Relaxed structures: P63mc GaN(11-20) on P42/nmc ZrO2(100)

2 cells of GaN(11-20) on 3 of ZrO2(100), with [0001] along [001]; the film is strained by +0.4% and −2.1% in the plane and +0.8% along its normal. The learned potential PET-MAD placed the film on the substrate, for up to three pairs of terminations. DFT then relaxed up to 6 Å on each side of the interface, with the rest of the substrate held and the rest of the film rigid, and the same atoms of each slab alone.

The interface (48 Ga, 48 N, 66 O and 33 Zr atoms), relaxed in r2SCAN+rVV10:
195
Lattice="0 5.2012 0 -10.7875 0 0 0 0 51.2" pbc="T T F"
O -8.991 0.977 6.683
O -5.395 0.977 6.683
O -1.799 0.977 6.683
O -8.99 3.428 6.738
O -5.395 3.428 6.738
O -1.799 3.428 6.738
Zr -7.192 2.107 7.022
Zr -3.596 2.107 7.022
Zr 0 2.107 7.022
Zr -8.989 4.759 8.288
Zr -5.393 4.759 8.288
Zr -1.797 4.759 8.288
O -10.786 0.749 8.542
O -7.19 0.749 8.542
O -3.594 0.749 8.542
O -7.193 3.389 8.575
O -3.597 3.389 8.575
O -0.001 3.389 8.575
O -8.992 4.185 10.352
O -5.396 4.185 10.352
O -1.8 4.185 10.352
O -8.989 1.598 10.506
O -5.393 1.598 10.506
O -1.797 1.598 10.506
Zr -10.785 2.546 10.509
Zr -7.189 2.546 10.509
Zr -3.593 2.546 10.509
Zr -8.99 0 12.194
Zr -5.394 0 12.194
Zr -1.798 0 12.194
O -7.192 1.041 12.194
O -3.596 1.041 12.194
O 0 1.041 12.194
O -7.192 3.642 12.194
O -3.596 3.642 12.194
O 0 3.642 12.194
O -8.99 1.559 13.992
O -5.394 1.559 13.992
O -1.798 1.559 13.992
Zr -7.192 2.601 13.992
Zr -3.596 2.601 13.992
Zr 0 2.601 13.992
O -8.99 4.16 13.992
O -5.394 4.16 13.992
O -1.798 4.16 13.992
Zr -8.99 0 15.79
Zr -5.394 0 15.79
Zr -1.798 0 15.79
O -7.192 1.041 15.79
O -3.596 1.041 15.79
O 0 1.041 15.79
O -7.192 3.642 15.79
O -3.596 3.642 15.79
O 0 3.642 15.79
O -8.99 1.559 17.588
O -5.394 1.559 17.588
O -1.798 1.559 17.588
Zr -7.192 2.601 17.588
Zr -3.596 2.601 17.588
Zr 0 2.601 17.588
O -8.99 4.16 17.588
O -5.394 4.16 17.588
O -1.798 4.16 17.588
Zr -8.99 0 19.386
Zr -5.394 0 19.386
Zr -1.798 0 19.386
O -7.192 1.041 19.386
O -3.596 1.041 19.386
O 0 1.041 19.386
O -7.192 3.642 19.386
O -3.596 3.642 19.386
O 0 3.642 19.386
O -1.868 1.618 21.007
Zr -3.583 2.598 21.11
O -9.077 4.115 21.131
O -8.912 1.526 21.229
O -5.342 1.56 21.18
Zr -7.144 2.616 21.198
Zr -0.031 2.552 21.183
O -5.447 4.16 21.235
O -1.68 4.176 21.253
O -0.118 0.88 22.518
Zr -9.005 0.092 22.866
O -3.484 3.56 22.913
O -7.04 1.041 22.998
O -7.415 3.68 22.997
Zr -5.377 4.979 23.12
O -10.718 3.669 23.238
Zr -1.712 4.97 23.192
O -3.507 0.922 23.294
O -9.107 1.54 24.323
O -5.388 3.533 24.468
Zr -7.254 2.341 24.697
Zr -3.75 2.364 24.699
O -0.799 1.095 24.98
O -2.165 3.718 24.982
O -5.474 1.123 25.139
Zr -10.557 2.87 25.053
O -8.705 3.816 25.401
Ga -0.953 0.674 26.819
N -2.739 1.544 26.792
N -7.8 1.586 26.843
N -0.512 3.998 26.914
Ga -6.085 0.717 26.965
Ga -2.289 3.375 27.036
N -6.093 4.066 26.991
Ga -7.85 3.5 27.137
N -10.66 1.464 28.338
Ga -8.79 0.887 28.369
Ga -3.434 0.865 28.458
N -5.218 1.489 28.517
Ga -10.555 3.422 28.549
Ga -5.185 3.427 28.485
N -3.342 4.116 28.454
N -8.8 4.152 28.606
Ga -0.689 0.837 30.038
Ga -6.112 0.841 30.093
N -7.939 1.508 30.052
N -2.506 1.497 30.059
Ga -2.5 3.446 30.095
Ga -7.863 3.455 30.14
N -6.05 4.097 30.119
N -0.688 4.09 30.102
Ga -3.388 0.849 31.672
Ga -8.789 0.851 31.668
N -10.612 1.494 31.656
N -5.208 1.496 31.685
Ga -10.589 3.444 31.694
Ga -5.188 3.443 31.699
N -8.779 4.105 31.706
N -3.374 4.101 31.683
Ga -6.087 0.846 33.283
Ga -0.693 0.846 33.283
N -7.906 1.497 33.283
N -2.512 1.497 33.283
Ga -7.896 3.447 33.282
Ga -2.502 3.447 33.282
N -6.076 4.096 33.282
N -0.682 4.096 33.282
Ga -8.784 0.846 34.887
Ga -3.39 0.846 34.887
N -10.603 1.497 34.887
N -5.209 1.497 34.887
Ga -10.593 3.447 34.887
Ga -5.199 3.447 34.887
N -8.773 4.096 34.886
N -3.379 4.096 34.886
Ga -6.087 0.846 36.492
Ga -0.693 0.846 36.492
N -7.906 1.497 36.492
N -2.512 1.497 36.492
Ga -7.896 3.447 36.491
Ga -2.502 3.447 36.491
N -6.076 4.096 36.491
N -0.682 4.096 36.491
Ga -8.784 0.846 38.096
Ga -3.39 0.846 38.096
N -10.603 1.497 38.096
N -5.209 1.497 38.096
Ga -10.593 3.447 38.096
Ga -5.199 3.447 38.096
N -8.773 4.096 38.095
N -3.379 4.096 38.095
Ga -6.087 0.846 39.701
Ga -0.693 0.846 39.701
N -7.906 1.497 39.701
N -2.512 1.497 39.701
Ga -7.896 3.447 39.7
Ga -2.502 3.447 39.7
N -6.076 4.096 39.7
N -0.682 4.096 39.7
Ga -8.79 0.839 41.281
Ga -3.397 0.839 41.281
N -10.611 1.488 41.307
N -5.218 1.488 41.307
Ga -10.585 3.439 41.28
Ga -5.191 3.439 41.28
N -8.764 4.089 41.307
N -3.37 4.089 41.307
Ga -6.105 0.844 42.943
Ga -0.711 0.844 42.943
N -7.907 1.498 42.905
N -2.513 1.498 42.905
Ga -7.877 3.445 42.944
Ga -2.483 3.445 42.944
N -6.074 4.098 42.906
N -0.68 4.098 42.906
Ga -8.968 0.712 44.29
Ga -3.574 0.712 44.29
Ga -10.408 3.312 44.291
Ga -5.014 3.312 44.291
N -10.625 1.505 44.519
N -5.231 1.505 44.519
N -8.752 4.107 44.519
N -3.358 4.107 44.519

The strained slab of P63mc GaN(11-20) alone (48 Ga and 48 N atoms), relaxed in r2SCAN+rVV10:
96
Lattice="0 5.2012 0 -10.7875 0 0 0 0 30.72" pbc="T T F"
N -7.924 1.508 6.536
N -2.531 1.508 6.536
N -6.062 4.109 6.536
N -0.668 4.109 6.536
Ga -6.265 0.717 6.749
Ga -0.872 0.717 6.749
Ga -7.721 3.317 6.749
Ga -2.327 3.317 6.749
Ga -8.801 0.847 8.106
Ga -3.408 0.847 8.106
N -10.603 1.501 8.146
N -5.209 1.501 8.146
Ga -10.579 3.448 8.106
Ga -5.185 3.448 8.106
N -8.777 4.102 8.146
N -3.383 4.102 8.146
N -7.916 1.491 9.748
N -2.522 1.492 9.748
N -6.071 4.092 9.748
N -0.677 4.092 9.748
Ga -6.096 0.841 9.767
Ga -0.702 0.841 9.767
Ga -7.891 3.442 9.766
Ga -2.498 3.442 9.766
Ga -8.786 0.846 11.348
Ga -3.393 0.846 11.348
Ga -10.595 3.446 11.348
Ga -5.201 3.446 11.348
N -10.603 1.498 11.353
N -5.21 1.497 11.353
N -8.778 4.098 11.353
N -3.384 4.098 11.353
N -6.079 4.096 12.95
N -0.685 4.096 12.95
Ga -6.09 0.846 12.951
Ga -0.696 0.846 12.951
N -7.908 1.496 12.95
N -2.515 1.496 12.95
Ga -7.899 3.447 12.95
Ga -2.505 3.447 12.95
Ga -8.787 0.846 14.555
Ga -3.393 0.846 14.555
N -10.605 1.496 14.555
N -5.212 1.496 14.555
Ga -10.595 3.447 14.555
Ga -5.202 3.447 14.555
N -8.775 4.096 14.554
N -3.382 4.096 14.554
Ga -6.09 0.846 16.16
Ga -0.696 0.846 16.16
N -7.908 1.496 16.16
N -2.515 1.496 16.16
Ga -7.899 3.447 16.159
Ga -2.505 3.447 16.159
N -6.079 4.096 16.159
N -0.685 4.096 16.159
Ga -8.787 0.846 17.764
Ga -3.393 0.846 17.764
N -10.605 1.496 17.764
N -5.212 1.496 17.764
Ga -10.595 3.447 17.764
Ga -5.202 3.447 17.764
N -8.775 4.096 17.763
N -3.382 4.096 17.763
Ga -6.09 0.846 19.369
Ga -0.696 0.846 19.369
N -7.908 1.496 19.369
N -2.515 1.496 19.369
Ga -7.899 3.447 19.368
Ga -2.505 3.447 19.368
N -6.079 4.096 19.368
N -0.685 4.096 19.368
Ga -8.793 0.839 20.949
Ga -3.399 0.839 20.949
Ga -10.587 3.439 20.948
Ga -5.194 3.439 20.948
N -10.614 1.487 20.974
N -5.22 1.487 20.974
N -8.767 4.089 20.975
N -3.373 4.089 20.975
Ga -6.108 0.844 22.611
Ga -0.714 0.844 22.611
N -7.909 1.498 22.573
N -2.516 1.498 22.573
Ga -7.88 3.445 22.612
Ga -2.486 3.445 22.612
N -6.077 4.098 22.573
N -0.683 4.098 22.573
Ga -8.97 0.712 23.957
Ga -3.576 0.712 23.957
Ga -10.411 3.311 23.959
Ga -5.017 3.311 23.959
N -10.627 1.505 24.187
N -5.234 1.505 24.187
N -8.755 4.107 24.187
N -3.361 4.107 24.187
